Relaxed structures from a DFT study of Ge on N's site in GaN (P63mc)

They can include metastable forms and reference structures, such as a clean host or a free molecule. Learned potentials proposed many of the starting structures, and made any amorphous part.

A periodic cell (Ga78GeN77, charge +1, net moment 2 μB), relaxed in HSE06:
156
Lattice="11.1438 -2.7574 5.1846 -1.592 -8.2721 10.3692 6.3679 -5.5148 -10.3692" pbc="T T T"
N 7.961 -6.436 -8.412
Ga 6.354 -7.357 -7.8
N 6.351 -7.358 -5.857
N 9.575 -7.368 -5.851
N 4.752 -4.609 -5.857
N 12.734 -7.343 -5.791
Ga 7.962 -6.473 -5.281
Ga 6.373 -9.179 -5.189
Ga 9.55 -9.191 -5.173
Ga 4.776 -6.435 -5.196
Ga 11.136 -6.428 -5.179
N 7.96 -6.498 -3.352
N 6.308 -3.644 -3.355
N 6.367 -9.192 -3.233
N 9.554 -9.195 -3.223
N 12.735 -9.189 -3.228
N 15.908 -9.199 -3.245
N 4.783 -6.429 -3.233
N 11.131 -6.427 -3.221
N 3.177 -3.676 -3.235
Ga 7.957 -4.594 -2.992
Ga 4.777 -10.103 -2.597
Ga 7.959 -10.109 -2.597
Ga 11.149 -10.114 -2.597
Ga 14.323 -10.113 -2.591
Ga 9.537 -7.352 -2.609
Ga 12.726 -7.351 -2.59
Ga 15.903 -7.363 -2.616
Ga 6.379 -7.349 -2.617
Ga 4.781 -4.586 -2.618
Ge 7.963 -4.594 -0.732
N 6.362 -12.868 -0.635
N 4.757 -10.127 -0.645
N 7.958 -10.111 -0.639
N 11.167 -10.13 -0.645
N 14.327 -10.111 -0.638
N 6.343 -7.395 -0.645
N 9.573 -7.401 -0.638
N 12.726 -7.351 -0.634
N 3.188 -7.348 -0.639
N 4.721 -4.591 -0.644
N 11.203 -4.59 -0.637
N 3.177 -1.836 -0.637
Ga 4.769 -11.956 0.009
Ga 11.158 -11.96 -0.006
Ga 7.951 -11.944 -0.003
Ga 14.327 -11.945 0
Ga 9.583 -9.25 -0.002
Ga 6.34 -9.242 -0.007
Ga 12.742 -9.192 0
Ga 4.772 -6.434 0.012
Ga 11.144 -6.435 0.013
Ga 14.324 -6.439 -0.007
Ga 3.118 -3.675 0
Ga 1.588 -0.914 0.009
Ga 7.959 -6.765 0.173
Ga 6.078 -3.513 0.172
N 9.554 -14.704 1.942
N 11.151 -11.951 1.944
N 7.961 -11.944 1.949
N 3.18 -9.187 1.945
N 6.364 -9.191 1.941
N 9.564 -9.196 1.948
N 3.175 -3.685 1.95
N 4.77 -11.95 1.957
N 14.33 -11.945 1.954
N 12.739 -9.194 1.953
N 1.592 -6.433 1.955
N 4.777 -6.433 1.965
N 11.138 -6.433 1.965
N 7.957 -6.491 2.055
N 6.319 -3.651 2.053
N 9.598 -3.652 2.06
Ga 6.368 -12.866 2.576
Ga 9.56 -12.865 2.572
Ga 12.74 -12.861 2.592
Ga 4.769 -10.105 2.572
Ga 7.961 -10.099 2.573
Ga 11.153 -10.119 2.593
Ga 14.334 -10.106 2.59
Ga 3.176 -7.355 2.594
Ga 6.333 -7.378 2.647
Ga 9.583 -7.379 2.645
Ga 12.737 -7.36 2.586
Ga 1.583 -4.598 2.6
Ga 4.737 -4.614 2.647
Ga 7.958 -4.599 2.578
Ga 11.182 -4.613 2.646
Ga 3.191 -1.844 2.576
Ga 6.363 -1.799 2.645
N 6.37 -12.865 4.533
N 9.574 -12.877 4.515
N 12.737 -12.865 4.544
N 1.621 -10.115 4.543
N 4.782 -10.088 4.515
N 7.966 -10.085 4.516
N 11.144 -10.114 4.546
N 12.709 -7.363 4.539
N 3.184 -7.35 4.548
N 7.953 -4.601 4.535
N 14.318 -15.619 4.578
N 6.356 -7.361 4.58
N 9.553 -7.359 4.577
N 1.593 -4.59 4.551
N 4.768 -4.606 4.58
N 11.149 -4.604 4.578
Ga 4.736 -11.93 5.086
Ga 7.998 -11.926 5.091
Ga 12.729 -14.693 5.204
Ga 11.148 -11.95 5.183
Ga 14.321 -11.945 5.179
Ga 3.2 -9.186 5.183
Ga 6.372 -9.203 5.191
Ga 9.557 -9.197 5.195
Ga 12.733 -9.198 5.186
Ga 1.601 -6.426 5.188
Ga 4.769 -6.441 5.21
Ga 7.953 -6.435 5.189
Ga 11.136 -6.442 5.205
Ga 6.368 -3.677 5.189
Ga 9.54 -3.683 5.178
N 8.017 -11.918 7.02
N 12.723 -14.701 7.146
N 11.149 -11.948 7.138
N 3.186 -9.186 7.138
N 6.372 -9.208 7.148
N 9.555 -9.191 7.146
N 1.591 -6.432 7.14
N 7.955 -6.437 7.142
N 11.142 -6.441 7.145
N 4.778 -6.442 7.154
Ga 9.548 -12.856 7.759
Ga 12.739 -12.866 7.774
Ga 1.601 -10.112 7.774
Ga 4.772 -10.124 7.756
Ga 7.969 -10.125 7.763
Ga 11.147 -10.111 7.777
Ga 6.371 -7.365 7.78
Ga 9.547 -7.352 7.775
Ga 0.003 -7.35 7.781
Ga 3.182 -7.35 7.775
N 4.748 -10.07 9.728
N 7.996 -10.072 9.735
N 11.155 -10.105 9.735
N 6.377 -7.369 9.734
N 3.177 -7.33 9.727
N 9.558 -7.331 9.728
Ga 11.212 -11.94 10.375
Ga 6.373 -9.196 10.384
Ga 3.149 -9.143 10.364
Ga 9.592 -9.141 10.374
Ga 8.248 -11.789 10.547
N 11.151 -11.948 12.328
N 6.369 -9.195 12.336
N 9.555 -9.187 12.327
Ga 7.964 -10.071 13.015

A periodic cell (Ga78GeN77, charge +2, net moment 3 μB), relaxed in HSE06:
156
Lattice="11.1438 -2.7574 5.1846 -1.592 -8.2721 10.3692 6.3679 -5.5148 -10.3692" pbc="T T T"
N 7.96 -6.433 -8.401
Ga 6.354 -7.357 -7.796
N 6.354 -7.358 -5.845
N 9.574 -7.368 -5.84
N 12.736 -7.348 -5.802
N 4.754 -4.607 -5.844
Ga 7.963 -6.49 -5.278
Ga 6.374 -9.184 -5.188
Ga 4.772 -6.437 -5.193
Ga 11.143 -6.432 -5.18
N 7.961 -6.489 -3.305
N 6.319 -3.65 -3.305
N 6.368 -9.195 -3.232
N 9.554 -9.199 -3.226
N 12.736 -9.191 -3.232
N 15.91 -9.198 -3.241
N 4.78 -6.43 -3.231
N 11.136 -6.43 -3.223
N 3.176 -3.673 -3.234
Ga 7.961 -4.595 -3.135
Ga 4.774 -10.108 -2.594
Ga 7.96 -10.113 -2.594
Ga 11.152 -10.117 -2.599
Ga 14.323 -10.113 -2.591
Ga 6.359 -7.363 -2.611
Ga 9.559 -7.367 -2.607
Ga 12.734 -7.356 -2.591
Ga 15.904 -7.363 -2.611
Ga 4.76 -4.596 -2.612
Ge 7.963 -4.594 -0.727
N 6.362 -12.867 -0.631
N 4.753 -10.135 -0.642
N 7.957 -10.11 -0.635
N 11.171 -10.132 -0.647
N 14.329 -10.11 -0.639
N 3.184 -7.351 -0.64
N 6.33 -7.407 -0.646
N 9.585 -7.41 -0.642
N 12.73 -7.353 -0.637
N 4.706 -4.596 -0.646
N 11.217 -4.596 -0.641
N 3.174 -1.834 -0.632
Ga 4.768 -11.963 0.013
Ga 11.16 -11.96 -0.004
Ga 7.948 -11.945 0.005
Ga 14.328 -11.942 0.001
Ga 6.332 -9.258 -0.002
Ga 9.59 -9.265 0
Ga 12.744 -9.193 -0.001
Ga 4.761 -6.44 0.016
Ga 11.154 -6.44 0.016
Ga 14.321 -6.437 -0.005
Ga 3.101 -3.672 0.003
Ga 1.584 -0.911 0.014
Ga 7.957 -6.827 0.143
Ga 6.027 -3.483 0.144
N 9.553 -14.704 1.947
N 11.15 -11.951 1.947
N 3.183 -9.187 1.947
N 6.365 -9.191 1.945
N 9.562 -9.195 1.949
N 4.773 -11.952 1.968
N 7.958 -11.946 1.963
N 14.33 -11.947 1.953
N 12.738 -9.193 1.952
N 7.957 -6.476 2.01
N 1.593 -6.432 1.953
N 4.776 -6.434 1.962
N 11.14 -6.432 1.961
N 3.177 -3.682 1.951
N 6.331 -3.658 2.012
N 9.586 -3.659 2.014
Ga 6.367 -12.866 2.591
Ga 9.562 -12.864 2.577
Ga 12.74 -12.859 2.594
Ga 4.769 -10.104 2.578
Ga 7.962 -10.1 2.578
Ga 11.154 -10.118 2.594
Ga 14.328 -10.111 2.591
Ga 3.174 -7.356 2.594
Ga 6.332 -7.373 2.636
Ga 9.583 -7.375 2.633
Ga 12.735 -7.361 2.587
Ga 1.583 -4.598 2.599
Ga 4.74 -4.616 2.636
Ga 7.958 -4.598 2.581
Ga 11.18 -4.613 2.637
Ga 3.191 -1.844 2.58
Ga 6.368 -1.8 2.635
N 9.575 -12.877 4.527
N 12.737 -12.869 4.544
N 1.626 -10.116 4.541
N 4.783 -10.089 4.527
N 7.968 -10.085 4.527
N 11.144 -10.114 4.545
N 12.703 -7.363 4.538
N 3.186 -7.348 4.547
N 1.594 -4.591 4.549
N 7.954 -4.6 4.526
N 14.319 -15.626 4.569
N 6.371 -12.865 4.581
N 6.361 -7.358 4.568
N 9.548 -7.354 4.564
N 4.774 -4.604 4.568
N 11.145 -4.599 4.57
Ga 4.723 -11.921 5.091
Ga 8.015 -11.917 5.094
Ga 12.731 -14.697 5.199
Ga 11.156 -11.948 5.183
Ga 14.32 -11.948 5.181
Ga 3.198 -9.179 5.185
Ga 6.374 -9.195 5.189
Ga 9.563 -9.19 5.191
Ga 12.731 -9.198 5.186
Ga 1.603 -6.425 5.188
Ga 4.772 -6.44 5.203
Ga 7.954 -6.433 5.188
Ga 11.13 -6.438 5.199
Ga 3.186 -3.684 5.193
Ga 6.369 -3.678 5.187
Ga 9.541 -3.683 5.181
N 12.727 -14.703 7.143
N 8.01 -11.922 7.066
N 11.152 -11.946 7.137
N 3.182 -9.186 7.139
N 6.372 -9.203 7.146
N 9.558 -9.189 7.142
N 1.59 -6.433 7.14
N 4.778 -6.442 7.148
N 7.956 -6.435 7.138
N 11.143 -6.437 7.141
Ga 9.571 -12.866 7.762
Ga 12.743 -12.867 7.772
Ga 1.597 -10.11 7.779
Ga 4.771 -10.098 7.762
Ga 7.972 -10.099 7.765
Ga 11.15 -10.108 7.776
Ga 6.371 -7.355 7.779
Ga 0.004 -7.349 7.785
Ga 3.181 -7.345 7.776
Ga 9.55 -7.347 7.772
N 4.745 -10.054 9.727
N 7.998 -10.056 9.729
N 11.155 -10.105 9.734
N 6.378 -7.364 9.732
N 3.175 -7.323 9.729
N 9.559 -7.326 9.725
Ga 11.228 -11.937 10.377
Ga 6.373 -9.183 10.388
Ga 3.139 -9.129 10.37
Ga 9.602 -9.128 10.376
Ga 8.303 -11.756 10.517
N 11.149 -11.947 12.327
N 6.369 -9.194 12.333
N 9.555 -9.19 12.325
Ga 7.962 -10.073 13.006

A periodic cell (Ga78GeN77, charge +3, net moment 2 μB), relaxed in HSE06:
156
Lattice="11.1438 -2.7574 5.1846 -1.592 -8.2721 10.3692 6.3679 -5.5148 -10.3692" pbc="T T T"
N 7.965 -6.437 -8.384
Ga 6.363 -7.347 -7.765
N 6.349 -7.35 -5.793
N 12.748 -7.365 -5.836
N 4.748 -4.588 -5.842
N 9.545 -7.35 -5.747
Ga 6.36 -9.222 -5.222
Ga 4.728 -6.419 -5.222
Ga 7.919 -6.41 -5.25
Ga 11.191 -6.408 -5.235
N 6.362 -9.242 -3.273
N 4.722 -6.411 -3.276
N 6.334 -3.629 -3.278
N 9.548 -9.218 -3.243
N 12.727 -9.188 -3.232
N 15.911 -9.203 -3.221
N 11.166 -6.414 -3.243
N 3.219 -3.661 -3.235
N 7.93 -6.411 -3.093
Ga 9.586 -7.371 -3.031
Ga 6.204 -7.444 -2.73
Ga 7.964 -4.398 -2.724
Ga 4.762 -10.133 -2.599
Ga 7.949 -10.124 -2.587
Ga 11.155 -10.115 -2.577
Ga 14.317 -10.121 -2.599
Ga 12.745 -7.36 -2.577
Ga 15.902 -7.362 -2.605
Ga 4.788 -4.584 -2.604
Ga 7.853 -6.368 -0.985
N 6.275 -7.39 -0.762
N 7.95 -4.491 -0.757
N 14.296 -10.109 -0.651
N 6.373 -12.866 -0.63
N 4.77 -10.122 -0.647
N 7.962 -10.092 -0.633
N 11.109 -10.07 -0.627
N 3.175 -7.361 -0.643
N 12.682 -7.345 -0.624
N 4.786 -4.595 -0.647
N 11.134 -4.604 -0.627
N 3.188 -1.836 -0.626
N 9.331 -7.223 -0.118
Ga 4.778 -11.957 -0.002
Ga 7.957 -11.947 0.004
Ga 11.141 -11.942 -0.007
Ga 14.321 -11.947 -0.004
Ga 6.353 -9.204 -0.03
Ga 12.719 -9.186 0.014
Ga 4.753 -6.43 -0.027
Ga 14.31 -6.423 -0.002
Ga 3.205 -3.666 0.019
Ga 6.357 -3.651 -0.027
Ga 1.608 -0.91 0.02
Ga 9.524 -9.212 0.075
Ga 11.15 -6.397 0.083
Ge 8.273 -6.621 1.471
N 11.164 -11.988 1.943
N 14.331 -11.954 1.949
N 6.352 -9.255 1.929
N 3.177 -9.198 1.948
N 4.757 -6.442 1.932
N 6.369 -3.663 1.932
N 9.608 -3.647 1.94
N 9.541 -14.707 1.967
N 4.766 -11.975 1.953
N 7.959 -11.95 1.962
N 9.606 -9.282 2.021
N 12.732 -9.194 1.968
N 1.585 -6.438 1.963
N 11.254 -6.434 2.029
N 3.201 -3.678 1.978
Ga 6.367 -12.866 2.588
Ga 9.556 -12.865 2.579
Ga 12.751 -12.89 2.591
Ga 4.737 -10.153 2.583
Ga 11.207 -10.202 2.627
Ga 7.96 -10.13 2.622
Ga 14.308 -10.126 2.592
Ga 6.17 -7.501 2.632
Ga 3.148 -7.367 2.597
Ga 12.848 -7.366 2.634
Ga 1.604 -4.608 2.596
Ga 4.791 -4.605 2.588
Ga 11.18 -4.584 2.641
Ga 7.993 -4.359 2.635
Ga 3.185 -1.842 2.607
Ga 6.365 -1.809 2.58
Ga 9.958 -7.585 2.837
N 14.331 -15.636 4.546
N 9.566 -12.859 4.532
N 12.74 -12.881 4.544
N 1.585 -10.108 4.549
N 4.772 -10.095 4.529
N 3.191 -7.351 4.545
N 6.378 -7.36 4.526
N 1.592 -4.613 4.542
N 4.793 -4.608 4.536
N 7.971 -4.601 4.531
N 6.361 -12.853 4.567
N 7.963 -10.101 4.558
N 11.158 -10.126 4.569
N 12.763 -7.358 4.579
N 11.157 -4.594 4.581
N 9.616 -7.383 4.662
Ga 4.737 -11.926 5.146
Ga 3.185 -3.732 5.135
Ga 12.745 -14.712 5.185
Ga 11.163 -11.962 5.2
Ga 14.325 -11.957 5.179
Ga 7.984 -11.94 5.157
Ga 3.176 -9.187 5.185
Ga 6.367 -9.209 5.198
Ga 9.565 -9.245 5.249
Ga 12.743 -9.201 5.203
Ga 1.591 -6.448 5.194
Ga 4.773 -6.436 5.197
Ga 7.978 -6.446 5.17
Ga 6.364 -3.678 5.193
Ga 9.572 -3.675 5.206
Ga 11.204 -6.411 5.256
N 12.723 -14.711 7.138
N 11.146 -11.954 7.149
N 8.009 -11.91 7.102
N 3.177 -9.171 7.136
N 6.367 -9.185 7.138
N 1.596 -6.43 7.146
N 4.778 -6.426 7.142
N 7.96 -6.436 7.114
N 9.564 -9.193 7.172
N 11.161 -6.427 7.184
Ga 9.562 -12.851 7.791
Ga 12.732 -12.874 7.782
Ga 1.602 -10.098 7.787
Ga 4.758 -10.068 7.777
Ga 7.968 -10.078 7.788
Ga 11.149 -10.119 7.799
Ga 0.01 -7.354 7.783
Ga 3.183 -7.344 7.784
Ga 6.372 -7.346 7.775
Ga 9.552 -7.348 7.773
N 4.768 -10.089 9.728
N 7.958 -10.1 9.731
N 11.144 -10.116 9.744
N 9.538 -7.353 9.72
N 3.181 -7.339 9.738
N 6.363 -7.339 9.722
Ga 7.968 -11.93 10.35
Ga 11.147 -11.946 10.383
Ga 3.179 -9.177 10.373
Ga 6.366 -9.178 10.361
Ga 9.554 -9.188 10.365
N 11.153 -11.948 12.334
N 6.379 -9.205 12.316
N 9.568 -9.194 12.317
Ga 7.987 -10.074 12.964

A periodic cell (Ga78GeN77, charge +4, net moment 1 μB), relaxed in HSE06:
156
Lattice="11.1438 -2.7574 5.1846 -1.592 -8.2721 10.3692 6.3679 -5.5148 -10.3692" pbc="T T T"
N 7.968 -6.434 -8.41
Ga 6.361 -7.358 -7.798
N 9.582 -7.374 -5.85
N 6.357 -7.369 -5.844
N 12.738 -7.339 -5.77
N 4.759 -4.597 -5.844
Ga 7.973 -6.486 -5.306
Ga 6.368 -9.209 -5.216
Ga 9.552 -9.199 -5.172
Ga 4.771 -6.438 -5.232
Ga 11.139 -6.428 -5.171
N 7.98 -6.498 -3.334
N 4.776 -6.431 -3.254
N 6.324 -3.623 -3.335
N 6.364 -9.219 -3.244
N 9.555 -9.201 -3.222
N 12.739 -9.19 -3.223
N 15.92 -9.193 -3.233
N 11.136 -6.434 -3.219
N 3.16 -3.659 -3.243
Ga 7.951 -4.6 -3.1
Ga 6.362 -7.394 -2.745
Ga 4.74 -4.575 -2.744
Ga 4.762 -10.117 -2.609
Ga 7.968 -10.119 -2.607
Ga 11.158 -10.117 -2.598
Ga 14.328 -10.112 -2.594
Ga 9.567 -7.372 -2.619
Ga 12.739 -7.356 -2.596
Ga 15.91 -7.356 -2.615
Ge 6.83 -5.246 -0.985
N 6.412 -7.171 -0.682
N 4.955 -4.638 -0.683
N 6.368 -12.857 -0.638
N 4.773 -10.091 -0.649
N 7.964 -10.081 -0.643
N 11.179 -10.128 -0.647
N 14.33 -10.111 -0.643
N 3.173 -7.353 -0.648
N 9.605 -7.396 -0.647
N 12.735 -7.353 -0.639
N 11.133 -4.611 -0.642
N 3.196 -1.832 -0.643
Ga 4.772 -11.955 0.005
Ga 11.165 -11.952 0
Ga 7.95 -11.937 0.002
Ga 14.331 -11.941 -0.005
Ga 6.359 -9.292 0.017
Ga 9.614 -9.272 0.003
Ga 12.752 -9.192 -0.004
Ga 11.177 -6.445 0.022
Ga 14.317 -6.426 -0.031
Ga 3.082 -3.621 0.022
Ga 1.58 -0.9 0.007
Ga 4.665 -6.491 0.1
Ga 8.114 -6.887 0.302
Ga 6.053 -3.309 0.301
N 9.563 -14.701 1.943
N 11.148 -11.947 1.949
N 3.177 -9.181 1.946
N 6.371 -9.164 1.932
N 3.202 -3.688 1.935
N 4.778 -11.939 1.957
N 7.96 -11.934 1.955
N 14.33 -11.944 1.951
N 9.559 -9.184 1.951
N 12.738 -9.191 1.952
N 1.588 -6.436 1.956
N 4.768 -6.435 1.994
N 11.139 -6.436 1.968
N 9.542 -3.683 1.971
N 7.972 -6.473 2.087
N 6.339 -3.642 2.086
Ga 6.372 -12.861 2.578
Ga 9.558 -12.852 2.584
Ga 12.739 -12.852 2.596
Ga 4.762 -10.096 2.572
Ga 7.969 -10.099 2.591
Ga 11.155 -10.119 2.596
Ga 14.323 -10.112 2.574
Ga 3.151 -7.365 2.625
Ga 12.736 -7.364 2.581
Ga 1.586 -4.606 2.6
Ga 7.961 -4.593 2.625
Ga 11.163 -4.612 2.626
Ga 3.2 -1.835 2.579
Ga 6.33 -7.371 2.674
Ga 9.617 -7.388 2.692
Ga 4.74 -4.614 2.673
Ga 6.373 -1.758 2.692
N 9.565 -12.872 4.535
N 12.736 -12.867 4.545
N 1.596 -10.106 4.542
N 4.777 -10.074 4.514
N 7.961 -10.089 4.536
N 11.14 -10.112 4.547
N 12.752 -7.363 4.538
N 1.6 -4.598 4.544
N 14.327 -15.621 4.559
N 6.372 -12.865 4.562
N 6.363 -7.353 4.586
N 9.569 -7.36 4.6
N 3.178 -7.348 4.561
N 4.775 -4.604 4.585
N 7.961 -4.595 4.552
N 11.148 -4.597 4.56
Ga 4.74 -11.91 5.062
Ga 8 -11.923 5.114
Ga 12.74 -14.693 5.21
Ga 11.149 -11.95 5.187
Ga 14.307 -11.956 5.187
Ga 3.182 -9.18 5.183
Ga 6.368 -9.191 5.196
Ga 9.557 -9.201 5.209
Ga 12.713 -9.201 5.195
Ga 1.588 -6.432 5.19
Ga 4.767 -6.441 5.219
Ga 7.961 -6.432 5.207
Ga 11.147 -6.43 5.21
Ga 6.371 -3.675 5.205
Ga 9.549 -3.676 5.195
N 12.733 -14.699 7.149
N 11.136 -11.95 7.141
N 7.973 -11.941 7.108
N 3.174 -9.18 7.139
N 6.364 -9.195 7.148
N 1.581 -6.433 7.14
N 7.961 -6.435 7.147
N 11.153 -6.441 7.146
N 9.544 -9.201 7.154
N 4.777 -6.44 7.155
Ga 4.765 -10.083 7.746
Ga 9.556 -12.875 7.761
Ga 12.731 -12.865 7.772
Ga 1.587 -10.092 7.762
Ga 7.951 -10.105 7.766
Ga 11.137 -10.115 7.781
Ga 9.548 -7.355 7.771
Ga -0.005 -7.348 7.776
Ga 3.178 -7.337 7.769
Ga 6.372 -7.349 7.78
N 7.938 -10.118 9.728
N 11.135 -10.113 9.735
N 4.761 -10.035 9.719
N 6.38 -7.355 9.733
N 9.546 -7.354 9.725
N 3.176 -7.303 9.723
Ga 11.182 -11.94 10.372
Ga 6.378 -9.156 10.395
Ga 9.571 -9.163 10.37
Ga 3.14 -9.093 10.367
Ga 8.209 -11.807 10.484
N 11.13 -11.948 12.323
N 6.364 -9.189 12.337
N 9.539 -9.2 12.321
Ga 7.951 -10.084 12.995

A periodic cell (Ga78GeN77, charge +5), relaxed in HSE06:
156
Lattice="11.1438 -2.7574 5.1846 -1.592 -8.2721 10.3692 6.3679 -5.5148 -10.3692" pbc="T T T"
N 7.972 -6.41 -8.404
Ga 6.35 -7.35 -7.799
N 6.326 -7.356 -5.846
N 12.763 -7.363 -5.848
N 4.782 -4.6 -5.833
N 9.549 -7.332 -5.711
Ga 7.858 -6.373 -5.283
Ga 11.24 -6.382 -5.27
Ga 6.347 -9.183 -5.196
Ga 4.741 -6.428 -5.188
Ga 9.548 -7.239 -3.273
N 7.899 -6.394 -3.294
N 11.202 -6.401 -3.287
N 6.357 -9.19 -3.228
N 12.738 -9.192 -3.229
N 15.914 -9.183 -3.237
N 4.773 -6.435 -3.234
N 3.181 -3.684 -3.232
N 6.363 -3.678 -3.236
N 9.548 -9.15 -2.986
Ga 7.874 -10.182 -2.675
Ga 11.223 -10.18 -2.669
Ga 4.755 -10.116 -2.591
Ga 14.344 -10.114 -2.591
Ga 6.349 -7.353 -2.613
Ga 12.76 -7.355 -2.611
Ga 15.924 -7.351 -2.602
Ga 4.776 -4.596 -2.591
Ga 7.949 -4.571 -2.604
Ge 9.546 -8.702 -1.002
N 6.306 -12.904 -0.679
N 6.378 -7.374 -0.653
N 12.729 -7.377 -0.652
N 4.812 -10.103 -0.639
N 14.276 -10.106 -0.634
N 8.096 -10.041 -0.613
N 11 -10.039 -0.61
N 3.186 -7.356 -0.633
N 4.777 -4.601 -0.63
N 7.97 -4.607 -0.649
N 11.131 -4.616 -0.645
N 3.178 -1.844 -0.63
Ga 7.874 -12.121 -0.094
Ga 11.229 -12.126 -0.084
Ga 4.743 -11.94 -0.01
Ga 14.354 -11.94 0.003
Ga 3.191 -9.191 0
Ga 6.376 -9.189 0.042
Ga 12.717 -9.188 0.047
Ga 4.743 -6.433 0.007
Ga 14.368 -6.434 0.004
Ga 3.185 -3.678 0.021
Ga 6.349 -3.661 0
Ga 9.556 -3.678 0.016
Ga 1.571 -0.962 0.002
Ga 7.737 -6.315 0.092
Ga 11.375 -6.317 0.099
Ga 9.552 -10.466 0.795
N 4.78 -11.934 1.935
N 8.04 -11.847 1.859
N 11.066 -11.846 1.864
N 3.175 -9.19 1.947
N 6.376 -3.683 1.949
N 9.55 -14.698 1.97
N 14.316 -11.937 1.951
N 6.357 -9.183 1.975
N 12.743 -9.18 1.981
N 1.602 -6.429 1.993
N 4.781 -6.436 1.958
N 7.964 -6.445 1.957
N 11.142 -6.448 1.963
N 3.188 -3.665 2.001
N 9.547 -3.674 1.956
N 9.551 -9.239 2.166
Ga 9.556 -12.875 2.598
Ga 12.745 -12.859 2.581
Ga 6.355 -12.835 2.556
Ga 4.747 -10.106 2.597
Ga 14.343 -10.107 2.604
Ga 3.185 -7.362 2.603
Ga 6.347 -7.354 2.628
Ga 9.553 -7.355 2.599
Ga 12.764 -7.351 2.638
Ga 1.576 -4.597 2.587
Ga 4.793 -4.603 2.579
Ga 7.97 -4.578 2.612
Ga 11.128 -4.583 2.615
Ga 3.181 -1.822 2.59
Ga 6.386 -1.845 2.573
Ga 7.858 -10.058 2.764
Ga 11.244 -10.058 2.769
N 14.322 -15.623 4.533
N 12.731 -12.857 4.522
N 6.379 -12.827 4.498
N 9.565 -12.829 4.522
N 1.583 -10.124 4.546
N 4.768 -10.106 4.544
N 9.553 -7.358 4.541
N 7.961 -4.601 4.547
N 7.939 -10.114 4.642
N 11.172 -10.106 4.648
N 3.185 -7.362 4.557
N 6.375 -7.359 4.563
N 12.742 -7.353 4.575
N 1.58 -4.601 4.577
N 4.79 -4.606 4.567
N 11.131 -4.609 4.554
Ga 3.186 -3.712 4.987
Ga 12.751 -14.699 5.174
Ga 7.962 -11.955 5.213
Ga 4.769 -11.932 5.178
Ga 11.165 -11.946 5.223
Ga 3.176 -9.205 5.183
Ga 6.337 -9.193 5.226
Ga 9.552 -9.18 5.221
Ga 12.765 -9.18 5.242
Ga 1.587 -6.463 5.165
Ga 4.778 -6.464 5.174
Ga 7.971 -6.434 5.189
Ga 11.137 -6.444 5.195
Ga 6.391 -3.674 5.175
Ga 9.546 -3.671 5.183
N 12.74 -14.706 7.128
N 3.174 -9.211 7.137
N 1.582 -6.468 7.139
N 4.778 -6.465 7.143
N 7.97 -6.428 7.136
N 11.146 -6.43 7.145
N 7.962 -11.968 7.151
N 11.146 -11.951 7.158
N 6.36 -9.209 7.159
N 9.551 -9.188 7.16
Ga -0.047 -7.387 7.729
Ga 3.181 -7.391 7.738
Ga 6.409 -7.381 7.739
Ga 9.559 -12.851 7.774
Ga 12.738 -12.871 7.779
Ga 1.585 -10.122 7.778
Ga 4.766 -10.118 7.777
Ga 7.965 -10.118 7.776
Ga 11.143 -10.108 7.781
Ga 9.555 -7.352 7.782
N 4.777 -10.11 9.734
N 7.969 -10.135 9.727
N 11.135 -10.115 9.736
N 3.184 -7.371 9.711
N 6.43 -7.384 9.694
N 9.554 -7.351 9.733
Ga 11.162 -11.936 10.365
Ga 3.179 -9.237 10.377
Ga 6.392 -9.231 10.357
Ga 9.545 -9.19 10.361
N 11.131 -11.976 12.313
N 6.355 -9.166 12.303
N 9.537 -9.185 12.313
Ga 7.95 -10.1 12.955
